Relaxed crystal structures

BaAu2(SO4)4 (C2/m), relaxed in r2SCAN+rVV10:
{"group": "C2/m", "cell": {"a": 9.351, "b": 9.091, "c": 8.942, "beta": 110.11}, "sites": [["Ba", "2a", 0, 0, 0], ["Au", "2c", 0, 0, 0.5], ["Au", "2d", 0, 0.5, 0.5], ["S", "8j", 0.1667, 0.2499, 0.7229], ["O", "8j", 0.0246, 0.3478, 0.6679], ["O", "8j", 0.151, 0.1631, 0.851], ["O", "8j", 0.1639, 0.1516, 0.5822], ["O", "8j", 0.1969, 0.1631, 0.2419]]}

BaAu2O4 (I41/a), relaxed in r2SCAN+rVV10:
{"group": "I4_1/a", "origin": 2, "cell": {"a": 6.42, "c": 10.265}, "sites": [["Ba", "4b", 0, 0.25, 0.625], ["Au", "8c", 0, 0, 0], ["O", "16f", 0.267, 0.1025, 0.0785]]}

Au2S (Pn-3m), relaxed in r2SCAN+rVV10:
{"group": "Pn-3m", "origin": 1, "cell": {"a": 5.25}, "sites": [["S", "2a", 0, 0, 0], ["Au", "4b", 0.25, 0.25, 0.25]]}

Au2S (Pn-3m), relaxed in HSE06:
{"group": "Pn-3m", "origin": 1, "cell": {"a": 5.305}, "sites": [["S", "2a", 0, 0, 0], ["Au", "4b", 0.25, 0.25, 0.25]]}

Au2SO4 (I41/a), relaxed in r2SCAN+rVV10:
{"group": "I4_1/a", "origin": 2, "cell": {"a": 8.004, "c": 6.305}, "sites": [["S", "4a", 0, 0.25, 0.125], ["Au", "8d", 0, 0, 0.5], ["O", "16f", 0.1021, 0.136, 0.2578]]}

BaAu2(SO4)4 (I422), relaxed in r2SCAN+rVV10:
{"group": "I422", "cell": {"a": 8.939, "c": 9.053}, "sites": [["Ba", "2a", 0, 0, 0], ["Au", "4c", 0.5, 0, 0], ["S", "8j", 0.6562, 0.1562, 0.25], ["O", "16k", 0.5121, 0.1587, 0.1567], ["O", "16k", 0.786, 0.1448, 0.1564]]}

Au2(SO4)3 (I41/a), relaxed in r2SCAN+rVV10:
{"group": "I4_1/a", "origin": 2, "cell": {"a": 9.126, "c": 17.145}, "sites": [["Au", "8c", 0, 0, 0], ["S", "4a", 0, 0.25, 0.125], ["S", "8e", 0, 0.25, 0.8862], ["O", "16f", 0.0844, 0.142, 0.0784], ["O", "16f", 0.899, 0.1607, 0.9422], ["O", "16f", 0.0966, 0.1532, 0.8456]]}

Au2(SO4)3 (P-1), relaxed in r2SCAN+rVV10:
{"group": "P-1", "cell": {"a": 9.045, "b": 9.154, "c": 9.708, "alpha": 83.28, "beta": 63.08, "gamma": 113.71}, "sites": [["Au", "1a", 0, 0, 0], ["Au", "1c", 0, 0.5, 0], ["Au", "1b", 0, 0, 0.5], ["Au", "1f", 0.5, 0, 0.5], ["S", "2i", 0.9488, 0.1849, 0.2499], ["S", "2i", -0.0521, 0.2466, 0.8281], ["S", "2i", 0.5724, 0.8691, 0.7438], ["O", "2i", 0.086, 0.1606, 0.109], ["O", "2i", 0.9624, 0.3508, 0.2024], ["O", "2i", 0.7529, 0.0341, 0.319], ["O", "2i", 1.004, 0.1956, 0.3729], ["O", "2i", 0.8365, 0.0918, 0.9916], ["O", "2i", 0.1009, 0.3895, 0.8435], ["O", "2i", 0.0608, 0.2118, 0.6894], ["O", "2i", 0.8118, 0.2897, 0.8318], ["O", "2i", 0.5922, 0.034, 0.6522], ["O", "2i", 0.7179, 0.839, 0.6046], ["O", "2i", 0.3874, 0.724, 0.8005], ["O", "2i", 0.6271, 0.9086, 0.8571]]}

BaAu2S8O28 (P-1), relaxed in r2SCAN+rVV10:
{"group": "P-1", "cell": {"a": 9.611, "b": 8.612, "c": 6.956, "alpha": 97.98, "beta": 90.15, "gamma": 85.56}, "sites": [["Ba", "1a", 0, 0, 0], ["Au", "1f", 0.5, 0, 0.5], ["Au", "1c", 0, 0.5, 0], ["S", "2i", 0.7634, 0.1591, 0.6098], ["S", "2i", 0.6588, 0.1819, 0.2285], ["S", "2i", 0.1551, 0.3612, 0.3207], ["S", "2i", 0.2738, 0.3217, 0.9373], ["O", "2i", 0.6904, 0.0076, 0.6155], ["O", "2i", 0.5741, 0.041, 0.244], ["O", "2i", 0.7911, 0.1533, 0.3767], ["O", "2i", 0.9013, 0.1324, 0.683], ["O", "2i", 0.731, 0.1507, 0.0453], ["O", "2i", 0.6786, 0.2976, 0.6763], ["O", "2i", 0.5865, 0.3291, 0.2907], ["O", "2i", 0.0751, 0.5105, 0.271], ["O", "2i", 0.1995, 0.4807, 0.9129], ["O", "2i", 0.4125, 0.3105, -0.1322], ["O", "2i", 0.2894, 0.3348, 0.1745], ["O", "2i", 0.213, 0.3904, 0.5078], ["O", "2i", 0.0728, 0.229, 0.2715], ["O", "2i", 0.1838, 0.1975, 0.8801]]}

BaAu2(SO4)2 (Ccce), relaxed in r2SCAN+rVV10:
{"group": "Ccce", "origin": 1, "cell": {"a": 6.727, "b": 19.472, "c": 5.953}, "sites": [["Ba", "4a", 0, 0, 0], ["Au", "8d", 0.5, 0.25, 0.25], ["S", "8f", 0.5, 0.1092, 0], ["O", "16i", 0.6485, 0.0657, 0.8882], ["O", "16i", 0.603, 0.1536, 0.1699]]}

BaAu2S2 (I41/amd), relaxed in r2SCAN:
{"group": "I4_1/amd", "origin": 2, "cell": {"a": 6.498, "c": 12.83}, "sites": [["Ba", "4a", 0, 0.75, 0.125], ["Au", "8d", 0, 0, 0.5], ["S", "8e", 0, 0.25, 0.6281]]}

Au2(SO4)3 (P-42c), relaxed in r2SCAN+rVV10:
{"group": "P-42c", "cell": {"a": 9.172, "c": 8.143}, "sites": [["Au", "4g", 0.2573, 0, 0.25], ["S", "2e", 0, 0, 0], ["S", "4m", 0.5, 0, 0.9945], ["O", "8n", 0.1004, 0.0906, 0.1002], ["O", "8n", 0.4045, 0.0959, 0.1114], ["O", "8n", 0.4118, 0.8958, 0.9104]]}

Au2(SO4)3 (Cc), relaxed in r2SCAN+rVV10:
{"group": "Cc", "cell": {"a": 15.009, "b": 10.512, "c": 8.091, "beta": 103.41}, "sites": [["Au", "4a", 0.896, 0.1498, 0.2395], ["Au", "4a", 0.1536, 0.8886, 0.2711], ["S", "4a", 0.018, 0.0439, -0.0195], ["S", "4a", 0.2861, 0.8601, 1.0473], ["S", "4a", 0.2871, 0.7102, 0.5201], ["O", "4a", 0.0981, 0.0467, 0.1268], ["O", "4a", 0.9312, 0.08, 0.0229], ["O", "4a", 0.0103, 0.0882, 0.4105], ["O", "4a", 0.0332, 0.863, 0.3502], ["O", "4a", 0.2858, 0.7138, 0.0788], ["O", "4a", 0.2721, 0.9207, 0.2144], ["O", "4a", 0.205, 0.8796, 0.9154], ["O", "4a", 0.3738, 0.9032, 1.0322], ["O", "4a", 0.1975, 0.7239, 0.3788], ["O", "4a", 0.3682, 0.7395, 0.4351], ["O", "4a", 0.2868, 0.5793, 0.5687], ["O", "4a", 0.2955, 0.8089, 0.6438]]}

BaAu2S8O28 (I422), relaxed in r2SCAN+rVV10:
{"group": "I422", "cell": {"a": 9.388, "c": 13.863}, "sites": [["Ba", "2a", 0, 0, 0], ["Au", "4c", 0.5, 0, 0], ["S", "16k", 0.6383, 0.1857, 0.1507], ["O", "8j", 0.6006, 0.1006, 0.25], ["O", "16k", 0.4999, 0.1545, 0.0979], ["O", "16k", 0.7561, 0.1129, 0.1054], ["O", "16k", 0.6488, 0.3318, 0.1742]]}

BaAu2S8O28 (C2), relaxed in r2SCAN+rVV10:
{"group": "I2", "cell": {"a": 9.361, "b": 9.248, "c": 13.596, "beta": 99.98}, "sites": [["Ba", "2a", 0, 0, 0], ["Au", "2a", 0, 0.5007, 0], ["Au", "2b", 0, 0.5791, 0.5], ["S", "4c", 0.6655, 0.2339, 0.177], ["S", "4c", 0.3877, 0.8602, 0.1273], ["S", "4c", 0.8062, 0.6463, 0.123], ["S", "4c", 0.1754, 0.3505, 0.175], ["O", "4c", 0.6125, 0.1283, 0.2617], ["O", "4c", 0.439, 0.8668, 0.2482], ["O", "4c", 0.5237, 0.2361, 0.1021], ["O", "4c", 0.5281, 0.9194, 0.1016], ["O", "4c", 0.844, 0.4999, 0.0827], ["O", "4c", 0.1558, 0.4959, 0.1222], ["O", "4c", 0.7765, 0.1584, 0.1372], ["O", "4c", 0.2732, 0.9653, 0.0998], ["O", "4c", 0.882, 0.7605, 0.0807], ["O", "4c", 0.1148, 0.2367, 0.1084], ["O", "4c", 0.691, 0.3721, 0.2219], ["O", "4c", 0.3591, 0.714, 0.1008], ["O", "4c", 0.6555, 0.656, 0.1223], ["O", "4c", 0.3175, 0.3376, 0.2308]]}
